Relaxed structures: P4/mmm TiAl(101) on P63/mmc Zr(0001)

2 cells of TiAl(101) on 3 of Zr(0001), with [1-1-1] along [1-100]; the film is strained by −0.1% and −1.7% in the plane and +0.4% along its normal. The learned potential PET-MAD placed the film on the substrate, for up to three pairs of terminations. DFT then relaxed up to 6 Å on each side of the interface, with the rest of the substrate held and the rest of the film rigid, and the same atoms of each slab alone.

The interface (10 Al, 10 Ti and 15 Zr atoms), relaxed in r2SCAN+rVV10:
35
Lattice="0 5.6055 0 -4.8545 -2.8027 0 0 0 35.84" pbc="T T F"
Zr -3.248 -1.869 6.939
Zr -1.63 0.934 6.939
Zr -0.012 3.737 6.939
Zr -4.854 -0.936 9.366
Zr -3.236 1.866 9.366
Zr -1.617 4.669 9.366
Zr -3.236 -1.868 11.974
Zr -1.618 0.934 11.974
Zr 0 3.737 11.974
Zr -4.819 -0.908 14.543
Zr -3.239 1.875 14.534
Zr -1.584 4.655 14.546
Zr -1.608 0.91 17.027
Zr -3.231 3.729 17.048
Zr -4.811 0.872 17.113
Al -2.908 0.109 19.499
Al -0.337 1.593 19.526
Ti -2.808 2.88 19.66
Ti -0.461 4.418 19.698
Ti -3.634 -1.275 21.9
Ti -1.219 0.149 21.891
Al -3.645 1.525 21.919
Al -1.198 2.936 21.918
Ti -4.411 0.078 24.217
Ti -1.984 1.479 24.217
Al -4.411 2.882 24.22
Al -1.983 4.284 24.22
Al -2.775 0.053 26.539
Al -0.348 1.454 26.539
Ti -2.777 2.853 26.513
Ti -0.35 4.255 26.513
Ti -3.569 -1.379 28.8
Ti -1.142 0.022 28.8
Al -3.561 1.411 28.93
Al -1.133 2.812 28.93

The strained slab of P4/mmm TiAl(101) alone (10 Al and 10 Ti atoms), relaxed in r2SCAN+rVV10:
20
Lattice="0 5.6055 0 -4.8545 -2.8027 0 0 0 23.04" pbc="T T F"
Al -2.824 0.177 6.835
Al -0.397 1.579 6.835
Ti -2.819 2.969 6.959
Ti -0.392 4.37 6.959
Ti -3.604 -1.277 9.21
Ti -1.176 0.124 9.21
Al -3.6 1.517 9.199
Al -1.173 2.918 9.199
Ti -4.391 0.077 11.515
Ti -1.964 1.478 11.515
Al -4.391 2.881 11.519
Al -1.964 4.283 11.519
Al -2.756 0.052 13.838
Al -0.329 1.453 13.838
Ti -2.757 2.852 13.811
Ti -0.33 4.254 13.811
Ti -3.55 -1.38 16.098
Ti -1.123 0.021 16.098
Al -3.541 1.41 16.229
Al -1.114 2.811 16.229
